Relaxed surfaces of DyIrGe2 (Immm)

Miller indices refer to the conventional cell with roughly a = 4.2 Å, b = 8.8 Å, c = 16.0 Å. A slab's termination, or an adsorbate's site, needn't be the most stable one. Unless it was free, the lattice is the bulk crystal's, which may come from another functional.

A (105) slab (12 Dy, 24 Ge and 12 Ir atoms), relaxed in RPBE:
48
Lattice="8.9657 0 0 -4.4829 13.5073 0 0 0 21.7107" pbc="T T F"
Ir 2.275 3.538 8.01
Ir 6.691 3.54 8.011
Ge -1.359 11.967 8.024
Ge 1.359 11.967 8.023
Ge 4.482 8.874 8.078
Dy 4.484 1.218 8.179
Ge 1.322 1.308 8.152
Ge 7.648 1.313 8.158
Ge 0 8.844 8.197
Ge 4.483 4.407 8.299
Ge 0.001 4.276 8.4
Dy 4.483 11.987 8.359
Dy 2.314 6.576 8.718
Dy 6.652 6.577 8.717
Ir -2.235 9.733 8.824
Ir 2.234 9.734 8.824
Ir -2.235 13.462 10.066
Ir 2.235 13.463 10.065
Ge 4.483 5.588 10.67
Dy 0 11.238 10.654
Ge -0.001 5.537 10.78
Ge -3.075 11.218 10.78
Ge 3.075 11.218 10.78
Ge 0.001 0.784 10.93
Dy 2.278 3.159 10.854
Dy 6.688 3.161 10.857
Ge -1.407 8.61 10.931
Ge 1.408 8.61 10.931
Ge 4.483 0.732 11.041
Dy 4.483 8.589 11.056
Ir 2.248 6.365 11.646
Ir 6.717 6.366 11.645
Ir -2.248 10.095 12.886
Ir 2.249 10.094 12.886
Dy -2.169 13.251 12.994
Dy 2.169 13.252 12.993
Ge -0.001 2.045 13.311
Ge 4.483 1.913 13.412
Dy 0 7.841 13.352
Dy 4.481 5.103 13.532
Ge 4.483 10.984 13.514
Ge -1.322 5.013 13.559
Ge 1.318 5.008 13.553
Ge 0.001 10.953 13.633
Ir 2.274 2.781 13.699
Ir 6.691 2.783 13.7
Ge 3.124 7.861 13.688
Ge 5.842 7.861 13.687

A (105) slab with H added as an adsorbate (12 Dy, 24 Ge, 1 H and 12 Ir atoms), relaxed in RPBE with the first 28 atoms held:
49
Lattice="8.9657 0 0 -4.4829 13.5073 0 0 0 21.7107" pbc="T T F"
Ir 2.275 3.538 6.76
Ir 6.691 3.54 6.761
Ge 4.482 8.874 6.828
Ge -1.359 11.967 6.774
Ge 1.359 11.967 6.773
Dy 4.484 1.218 6.929
Ge 1.322 1.308 6.902
Ge 7.648 1.313 6.908
Ge 0 8.844 6.947
Ge 4.483 4.407 7.049
Ge 0.001 4.276 7.15
Dy 4.483 11.987 7.109
Dy 2.314 6.576 7.468
Dy 6.652 6.577 7.467
Ir -2.235 9.733 7.574
Ir 2.234 9.734 7.574
Ir -2.235 13.462 8.816
Ir 2.235 13.463 8.815
Ge 4.483 5.588 9.42
Dy 0 11.238 9.404
Ge -0.001 5.537 9.53
Ge -3.075 11.218 9.53
Ge 3.075 11.218 9.53
Dy 2.278 3.159 9.604
Dy 6.688 3.161 9.607
Ge -1.407 8.61 9.681
Ge 1.408 8.61 9.681
Dy 4.483 8.589 9.806
Ge -0.004 0.759 9.684
Ge 4.499 0.716 9.782
Ir 2.247 6.371 10.393
Ir 6.717 6.367 10.388
Ir -2.244 10.096 11.636
Ir 2.251 10.09 11.635
Dy -2.139 13.243 11.753
Dy 2.156 13.239 11.777
Ge 0.034 2.014 12.015
Ge 4.487 2.063 12.001
Dy -0.025 7.819 12.104
Ge -1.352 4.963 12.295
Ge 1.309 4.992 12.27
Dy 4.499 5.144 12.292
Ge 4.485 10.978 12.27
Ir 2.275 2.773 12.448
Ge 3.116 7.865 12.438
Ge 5.833 7.867 12.43
Ge 0.008 10.952 12.386
Ir 6.733 2.65 12.618
H 6.673 1.285 13.568

A (105) slab with H added as an adsorbate (12 Dy, 24 Ge, 1 H and 12 Ir atoms), relaxed in RPBE with the first 28 atoms held:
49
Lattice="8.9657 0 0 -4.4829 13.5073 0 0 0 21.7107" pbc="T T F"
Ir 2.275 3.538 6.76
Ir 6.691 3.54 6.761
Ge 4.482 8.874 6.828
Ge -1.359 11.967 6.774
Ge 1.359 11.967 6.773
Dy 4.484 1.218 6.929
Ge 1.322 1.308 6.902
Ge 7.648 1.313 6.908
Ge 0 8.844 6.947
Ge 4.483 4.407 7.049
Ge 0.001 4.276 7.15
Dy 4.483 11.987 7.109
Dy 2.314 6.576 7.468
Dy 6.652 6.577 7.467
Ir -2.235 9.733 7.574
Ir 2.234 9.734 7.574
Ir -2.235 13.462 8.816
Ir 2.235 13.463 8.815
Ge 4.483 5.588 9.42
Dy 0 11.238 9.404
Ge -0.001 5.537 9.53
Ge -3.075 11.218 9.53
Ge 3.075 11.218 9.53
Dy 2.278 3.159 9.604
Dy 6.688 3.161 9.607
Ge -1.407 8.61 9.681
Ge 1.408 8.61 9.681
Dy 4.483 8.589 9.806
Ge 0 0.893 9.52
Ge 4.482 0.722 9.789
Ir 2.252 6.367 10.389
Ir 6.714 6.367 10.387
Ir -2.247 10.096 11.632
Ir 2.244 10.097 11.631
Dy -2.219 13.229 11.735
Dy 2.215 13.228 11.734
H 4.482 12.701 11.806
Dy -0.002 7.833 12.105
Ge 4.481 1.855 12.165
Ge -0.002 2.147 12.187
Ge -1.319 5.016 12.305
Ge 1.308 5.008 12.285
Dy 4.48 5.04 12.272
Ir 2.292 2.794 12.444
Ir 6.67 2.793 12.444
Ge 3.125 7.842 12.419
Ge 5.837 7.838 12.418
Ge 4.482 10.896 12.384
Ge -0.001 10.96 12.377

A (105) slab with H added as an adsorbate (12 Dy, 24 Ge, 1 H and 12 Ir atoms), relaxed in RPBE with the first 28 atoms held:
49
Lattice="8.9657 0 0 -4.4829 13.5073 0 0 0 21.7107" pbc="T T F"
Ir 2.275 3.538 6.76
Ir 6.691 3.54 6.761
Ge 4.482 8.874 6.828
Ge -1.359 11.967 6.774
Ge 1.359 11.967 6.773
Dy 4.484 1.218 6.929
Ge 1.322 1.308 6.902
Ge 7.648 1.313 6.908
Ge 0 8.844 6.947
Ge 4.483 4.407 7.049
Ge 0.001 4.276 7.15
Dy 4.483 11.987 7.109
Dy 2.314 6.576 7.468
Dy 6.652 6.577 7.467
Ir -2.235 9.733 7.574
Ir 2.234 9.734 7.574
Ir -2.235 13.462 8.816
Ir 2.235 13.463 8.815
Ge 4.483 5.588 9.42
Dy 0 11.238 9.404
Ge -0.001 5.537 9.53
Ge -3.075 11.218 9.53
Ge 3.075 11.218 9.53
Dy 2.278 3.159 9.604
Dy 6.688 3.161 9.607
Ge -1.407 8.61 9.681
Ge 1.408 8.61 9.681
Dy 4.483 8.589 9.806
Ge 0.005 0.779 9.681
Ge 4.483 0.714 9.796
Ir 2.238 6.36 10.381
Ir 6.71 6.372 10.378
Ir 2.242 10.122 11.633
Ir -2.24 10.058 11.737
Dy -2.147 13.257 11.745
Dy 2.184 13.293 11.745
Ge 0.01 2.047 12.091
Dy -0.008 7.878 12.101
Ge 4.484 1.926 12.171
Ge -1.338 5.031 12.305
Ge 1.3 5.02 12.297
Dy 4.46 5.068 12.293
Ge 4.478 10.983 12.252
Ir 2.278 2.8 12.449
Ir 6.7 2.787 12.447
Ge 5.755 7.772 12.433
Ge 3.09 7.862 12.397
Ge 0.079 11.155 12.373
H -1.47 9.681 13.151

A (105) slab with CH3 added as an adsorbate (1 C, 12 Dy, 24 Ge, 3 H and 12 Ir atoms), relaxed in RPBE with the first 28 atoms held:
52
Lattice="8.9657 0 0 -4.4829 13.5073 0 0 0 21.7107" pbc="T T F"
Ir 2.275 3.538 6.76
Ir 6.691 3.54 6.761
Ge 4.482 8.874 6.828
Ge -1.359 11.967 6.774
Ge 1.359 11.967 6.773
Dy 4.484 1.218 6.929
Ge 1.322 1.308 6.902
Ge 7.648 1.313 6.908
Ge 0 8.844 6.947
Ge 4.483 4.407 7.049
Ge 0.001 4.276 7.15
Dy 4.483 11.987 7.109
Dy 2.314 6.576 7.468
Dy 6.652 6.577 7.467
Ir -2.235 9.733 7.574
Ir 2.234 9.734 7.574
Ir -2.235 13.462 8.816
Ir 2.235 13.463 8.815
Ge 4.483 5.588 9.42
Dy 0 11.238 9.404
Ge -0.001 5.537 9.53
Ge -3.075 11.218 9.53
Ge 3.075 11.218 9.53
Dy 2.278 3.159 9.604
Dy 6.688 3.161 9.607
Ge -1.407 8.61 9.681
Ge 1.408 8.61 9.681
Dy 4.483 8.589 9.806
Ge -0.008 0.782 9.65
Ge 4.493 0.744 9.787
Ir 2.252 6.375 10.379
Ir 6.709 6.366 10.41
Ir -2.251 10.112 11.638
Ir 2.248 10.093 11.641
Dy -2.219 13.258 11.743
Dy 2.165 13.274 11.738
Ge -0.092 2.056 11.981
Dy 0.017 7.85 12.101
Ge 4.501 1.848 12.187
Ge -1.18 4.984 12.194
Ge 1.408 4.964 12.28
Dy 4.527 5.037 12.326
Ge 4.471 10.977 12.269
Ir 2.248 2.68 12.37
Ge 3.143 7.851 12.424
Ge 5.848 7.867 12.432
Ge 0.002 10.948 12.382
Ir 6.64 2.899 12.693
C 5.598 3.824 14.383
H 4.508 3.634 14.495
H 5.791 4.9 14.586
H 6.067 3.289 15.223

A (105) slab with CH3 added as an adsorbate (1 C, 12 Dy, 24 Ge, 3 H and 12 Ir atoms), relaxed in RPBE with the first 28 atoms held:
52
Lattice="8.9657 0 0 -4.4829 13.5073 0 0 0 21.7107" pbc="T T F"
Ir 2.275 3.538 6.76
Ir 6.691 3.54 6.761
Ge 4.482 8.874 6.828
Ge -1.359 11.967 6.774
Ge 1.359 11.967 6.773
Dy 4.484 1.218 6.929
Ge 1.322 1.308 6.902
Ge 7.648 1.313 6.908
Ge 0 8.844 6.947
Ge 4.483 4.407 7.049
Ge 0.001 4.276 7.15
Dy 4.483 11.987 7.109
Dy 2.314 6.576 7.468
Dy 6.652 6.577 7.467
Ir -2.235 9.733 7.574
Ir 2.234 9.734 7.574
Ir -2.235 13.462 8.816
Ir 2.235 13.463 8.815
Ge 4.483 5.588 9.42
Dy 0 11.238 9.404
Ge -0.001 5.537 9.53
Ge -3.075 11.218 9.53
Ge 3.075 11.218 9.53
Dy 2.278 3.159 9.604
Dy 6.688 3.161 9.607
Ge -1.407 8.61 9.681
Ge 1.408 8.61 9.681
Dy 4.483 8.589 9.806
Ge 0.002 0.789 9.68
Ge 4.483 0.733 9.793
Ir 2.254 6.375 10.394
Ir 6.702 6.397 10.495
Ir -2.236 10.117 11.624
Ir 2.255 10.09 11.631
Dy -2.159 13.238 11.744
Dy 2.168 13.232 11.737
Dy 0.035 7.826 12.077
Ge 4.491 1.865 12.211
Ge 0.018 1.976 12.17
Ge -1.262 4.909 12.195
Dy 4.439 5.045 12.249
Ge 1.325 4.973 12.284
Ge 4.491 10.949 12.283
Ge 0.007 10.942 12.388
Ir 6.7 2.731 12.452
Ir 2.293 2.753 12.451
Ge 3.093 7.845 12.471
Ge 5.822 7.91 12.462
C 6.254 7.486 14.427
H -1.635 7.574 14.646
H 5.936 6.483 14.752
H 5.729 8.242 15.026
